Relaxed structures: F-43m ZnS(110) on Fd-3m Si(100)

3 cells of ZnS(110) on 4 of Si(100), with [001] along [001]; the film is strained by +1.1% and −4.7% in the plane and +0.8% along its normal. The learned potential PET-MAD placed the film on the substrate, for up to three pairs of terminations. DFT then relaxed up to 6 Å on each side of the interface, with the rest of the substrate held and the rest of the film rigid, and the same atoms of each slab alone.

The interface (8 H, 30 S, 68 Si and 30 Zn atoms), relaxed in r2SCAN+rVV10:
136
Lattice="3.8403 3.8403 0 -7.6806 7.6806 0 0 0 56" pbc="T T F"
H -1.918 5.5 6.826
H 1.923 5.5 6.826
H -5.758 9.34 6.826
H -1.918 9.34 6.826
H -1.926 3.691 7.976
H 1.915 3.691 7.976
H -5.766 7.531 7.976
H -1.926 7.531 7.976
Si -1.921 2.223 8.2
Si 1.92 2.223 8.2
Si -5.761 6.063 8.2
Si -1.921 6.063 8.2
Si -0.001 1.896 9.491
Si -3.842 5.736 9.491
Si -0.001 5.736 9.491
Si -3.842 9.576 9.491
Si 0 3.818 10.848
Si -3.84 7.658 10.848
Si 0 7.658 10.848
Si -3.84 11.498 10.848
Si -1.921 3.842 12.204
Si 1.92 3.842 12.204
Si -5.761 7.683 12.204
Si -1.921 7.683 12.204
Si -1.92 1.92 13.558
Si 1.92 1.92 13.558
Si -5.76 5.76 13.558
Si -1.92 5.76 13.558
Si 0 1.92 14.916
Si -3.84 5.76 14.916
Si 0 5.76 14.916
Si -3.84 9.601 14.916
Si 0 0 16.274
Si -3.84 3.84 16.274
Si 0 3.84 16.274
Si -3.84 7.681 16.274
Si -1.92 3.84 17.631
Si 1.92 3.84 17.631
Si -5.76 7.681 17.631
Si -1.92 7.681 17.631
Si -1.92 1.92 18.989
Si 1.92 1.92 18.989
Si -5.76 5.76 18.989
Si -1.92 5.76 18.989
Si 0 1.92 20.347
Si -3.84 5.76 20.347
Si 0 5.76 20.347
Si -3.84 9.601 20.347
Si 0 0 21.705
Si -3.84 3.84 21.705
Si 0 3.84 21.705
Si -3.84 7.681 21.705
Si -1.92 3.84 23.062
Si 1.92 3.84 23.062
Si -5.76 7.681 23.062
Si -1.92 7.681 23.062
Si -1.92 1.92 24.42
Si 1.92 1.92 24.42
Si -5.76 5.76 24.42
Si -1.92 5.76 24.42
Si -3.843 9.591 25.69
Si -0.003 1.963 25.828
Si -3.827 5.718 25.836
Si -0.006 5.772 25.762
Si -3.824 11.458 27.047
Si -3.832 7.736 27.07
Si -0.04 3.944 27.213
Si 0.038 7.589 27.235
Si 1.979 3.841 28.427
Si -5.759 7.686 28.403
Si -1.977 7.633 28.477
Si -1.915 3.875 28.751
Si -5.191 5.769 29.646
Si -0.969 1.818 29.741
Si 1.458 1.91 29.675
Si -2.75 5.848 29.867
S -2.475 9.524 31.629
Zn -4.866 9.885 31.57
S 2.653 4.664 31.781
Zn -2.144 7.062 31.804
S 0.151 7.224 31.785
Zn 0.502 5.132 32.328
Zn -5.405 6.724 33.566
S -5.585 9.046 33.65
Zn -0.159 1.66 33.715
Zn -2.907 4.225 33.74
S -0.593 3.904 33.816
S -3.135 6.49 33.802
S 2.685 4.554 35.601
S -2.445 9.719 35.58
Zn -4.73 9.934 35.621
Zn 0.405 4.852 35.684
S 0.081 7.114 35.668
Zn -2.195 7.439 35.661
Zn -0.263 1.639 37.549
S -0.544 3.919 37.549
Zn -2.823 4.2 37.549
S -3.104 6.479 37.549
Zn -5.383 6.76 37.549
S -5.664 9.039 37.549
S 2.657 4.559 39.464
Zn 0.377 4.84 39.463
S 0.097 7.119 39.464
Zn -2.183 7.4 39.463
S -2.464 9.679 39.464
Zn -4.743 9.96 39.463
Zn -0.263 1.639 41.378
S -0.544 3.919 41.378
Zn -2.823 4.2 41.378
S -3.104 6.479 41.378
Zn -5.383 6.76 41.378
S -5.664 9.039 41.378
S 2.657 4.559 43.293
Zn 0.377 4.84 43.292
S 0.097 7.119 43.293
Zn -2.183 7.4 43.292
S -2.464 9.679 43.293
Zn -4.743 9.96 43.292
Zn -0.251 1.648 45.172
S -0.526 3.933 45.231
Zn -2.811 4.208 45.172
S -3.086 6.493 45.231
Zn -5.372 6.769 45.172
S -5.646 9.053 45.231
S 2.656 4.555 47.084
S 0.096 7.115 47.084
S -2.464 9.675 47.084
Zn 0.37 4.829 47.215
Zn -2.19 7.389 47.215
Zn -4.751 9.95 47.215
Zn 0.009 1.908 48.574
Zn -2.551 4.468 48.574
Zn -5.111 7.029 48.574
S -0.468 3.989 49.18
S -3.029 6.549 49.18
S -5.589 9.11 49.18

The strained slab of F-43m ZnS(110) alone (30 S and 30 Zn atoms), relaxed in r2SCAN+rVV10:
60
Lattice="3.8403 3.8403 0 -7.6806 7.6806 0 0 0 30.72" pbc="T T F"
S 2.726 4.635 6.599
S 0.166 7.195 6.601
S -2.393 9.756 6.599
Zn 0.645 5.115 7.206
Zn -1.914 7.676 7.206
Zn -4.475 10.235 7.206
Zn -0.275 1.635 8.565
Zn -2.835 4.194 8.566
Zn -5.393 6.755 8.566
S -0.549 3.921 8.697
S -3.107 6.48 8.697
S -5.668 9.041 8.697
S 2.67 4.578 10.551
Zn 0.385 4.853 10.608
S 0.11 7.138 10.553
Zn -2.175 7.414 10.608
S -2.45 9.699 10.552
Zn -4.735 9.974 10.608
Zn -0.269 1.643 12.489
S -0.55 3.922 12.49
Zn -2.829 4.203 12.489
S -3.11 6.482 12.49
Zn -5.39 6.763 12.489
S -5.67 9.042 12.49
S 2.651 4.562 14.404
Zn 0.371 4.843 14.404
S 0.09 7.122 14.404
Zn -2.189 7.403 14.404
S -2.47 9.682 14.404
Zn -4.75 9.963 14.404
Zn -0.269 1.643 16.319
S -0.55 3.922 16.319
Zn -2.829 4.203 16.319
S -3.11 6.482 16.319
Zn -5.39 6.763 16.319
S -5.67 9.042 16.319
S 2.651 4.562 18.233
Zn 0.371 4.843 18.233
S 0.09 7.122 18.233
Zn -2.189 7.403 18.233
S -2.47 9.682 18.233
Zn -4.75 9.963 18.233
Zn -0.257 1.651 20.113
Zn -2.817 4.212 20.113
Zn -5.378 6.772 20.113
S -0.532 3.936 20.172
S -3.092 6.497 20.172
S -5.652 9.057 20.172
S 2.65 4.558 22.025
S 0.09 7.119 22.025
S -2.47 9.679 22.025
Zn 0.364 4.832 22.156
Zn -2.197 7.393 22.156
Zn -4.757 9.953 22.156
Zn 0.003 1.911 23.514
Zn -2.557 4.472 23.514
Zn -5.117 7.032 23.514
S -0.474 3.993 24.121
S -3.035 6.553 24.121
S -5.595 9.113 24.121
